Relaxed crystal structures

GdYFe2O6 (Pmc21), relaxed in HSE06:
{"group": "Pmc2_1", "cell": {"a": 7.642, "b": 5.306, "c": 5.594}, "sites": [["Gd", "2a", 0, 0.2325, 0], ["Y", "2b", 0.5, 0.2683, 0.132], ["Fe", "4c", 0.2523, 0.2491, 0.5649], ["O", "2a", 0, 0.3531, 0.5986], ["O", "2b", 0.5, 0.1372, 0.5229], ["O", "4c", 0.1972, 0.0548, 0.2617], ["O", "4c", 0.3091, 0.446, 0.8667]]}

FeTaO4 (P2/c), relaxed in HSE06:
{"group": "P2/c", "cell": {"a": 5.419, "b": 5.419, "c": 5.723, "beta": 118.27}, "sites": [["Fe", "2f", 0.5, 0.6181, 0.25], ["Ta", "2e", 0, 0.1355, 0.25], ["O", "4g", 0.1974, 0.1237, 0.6538], ["O", "4g", 0.2944, 0.3717, 0.343]]}

FeTaO4 (P2/c), relaxed in HSE06:
{"group": "P2/c", "cell": {"a": 4.648, "b": 5.615, "c": 5, "beta": 89.89}, "sites": [["Fe", "2f", 0.5, 0.6651, 0.25], ["Ta", "2e", 0, 0.1784, 0.25], ["O", "4g", 0.2236, 0.1134, 0.9222], ["O", "4g", 0.2691, 0.3835, 0.4156]]}

FeGaO3 (C2/m), relaxed in HSE06:
{"group": "C2/m", "cell": {"a": 12.458, "b": 3.073, "c": 5.85, "beta": 103.57}, "sites": [["Ga", "4i", 0.0895, 0, 0.7907], ["Fe", "4i", 0.3421, 0, 0.6889], ["O", "4i", 0.1604, 0, 0.1049], ["O", "4i", 0.4946, 0, 0.256], ["O", "4i", 0.8265, 0, 0.4327]]}

FeGaO3 (R-3), relaxed in HSE06:
{"group": "R-3", "cell": {"a": 5.02, "c": 13.612}, "sites": [["Fe", "6c", 0, 0, 0.3569], ["Ga", "6c", 0, 0, 0.1468], ["O", "18f", 0.3066, 0.0039, 0.2486]]}

FeSbO4 (I41md), relaxed in HSE06:
{"group": "I4_1md", "cell": {"a": 6.544, "c": 6.163}, "sites": [["Fe", "4a", 0, 0, 0], ["Sb", "4a", 0, 0, 0.5171], ["O", "8b", 0, 0.3033, 1.0052], ["O", "8b", 0, 0.3072, 0.5175]]}

FeTaO4 (I41md), relaxed in HSE06:
{"group": "I4_1md", "cell": {"a": 6.614, "c": 6.078}, "sites": [["Fe", "4a", 0, 0, 0], ["Ta", "4a", 0, 0, 0.5121], ["O", "8b", 0, 0.3023, -0.0051], ["O", "8b", 0, 0.303, 0.5072]]}

FeNbO4 (I41md), relaxed in HSE06:
{"group": "I4_1md", "cell": {"a": 6.614, "c": 6.059}, "sites": [["Fe", "4a", 0, 0, 0], ["Nb", "4a", 0, 0, 0.511], ["O", "8b", 0, 0.3024, 0.9899], ["O", "8b", 0, 0.3032, 0.5025]]}

FeNbO4 (Cc), relaxed in HSE06:
{"group": "Cc", "cell": {"a": 8.96, "b": 6.653, "c": 8.957, "beta": 94.86}, "sites": [["Fe", "4a", 0, 0.2349, 0], ["Fe", "4a", 0.1249, 0.2382, 0.6246], ["Nb", "4a", 0.2556, 0.2714, 0.2551], ["Nb", "4a", 0.3813, 0.2263, 0.881], ["O", "4a", -0.0013, 0.4529, 0.4968], ["O", "4a", 0.029, 0.2486, 0.2256], ["O", "4a", 0.2257, 0.2444, 0.0288], ["O", "4a", 0.2508, 0.4439, 0.7507], ["O", "4a", 0.2531, 0.0529, 0.7522], ["O", "4a", 0.2722, 0.2503, 0.4689], ["O", "4a", 0.4694, 0.2517, 0.2721], ["O", "4a", 0.4937, 0.4419, 0.9952]]}

FeSbO4 (P2/c), relaxed in r2SCANh:
{"group": "P2/c", "cell": {"a": 5.486, "b": 5.484, "c": 5.601, "beta": 119.48}, "sites": [["Fe", "2f", 0.5, 0.6088, 0.25], ["Sb", "2e", 0, 0.1316, 0.25], ["O", "4g", 0.2032, 0.1231, 0.6624], ["O", "4g", 0.2922, 0.3722, 0.3392]]}

FeSbO4 (P2/c), relaxed in HSE06:
{"group": "P2/c", "cell": {"a": 5.491, "b": 5.49, "c": 5.618, "beta": 119.34}, "sites": [["Fe", "2f", 0.5, 0.6093, 0.25], ["Sb", "2e", 0, 0.1318, 0.25], ["O", "4g", 0.202, 0.1229, 0.6608], ["O", "4g", 0.2928, 0.3719, 0.3411]]}

FeSbO4 (P-421m), relaxed in HSE06:
{"group": "P-42_1m", "cell": {"a": 4.629, "c": 6.159}, "sites": [["Fe", "2c", 0, 0.5, 0.115], ["Sb", "2c", 0, 0.5, 0.6282], ["O", "4e", 0.3052, 0.8052, 0.1318], ["O", "4e", 0.3049, 0.8049, 0.6192]]}

FeSbO4 (P2/c), relaxed in HSE06:
{"group": "P2/c", "cell": {"a": 4.603, "b": 5.589, "c": 5.061, "beta": 91.29}, "sites": [["Fe", "2f", 0.5, 0.6544, 0.25], ["Sb", "2e", 0, 0.1649, 0.25], ["O", "4g", 0.2259, 0.1102, 0.9241], ["O", "4g", 0.2694, 0.3862, 0.4171]]}
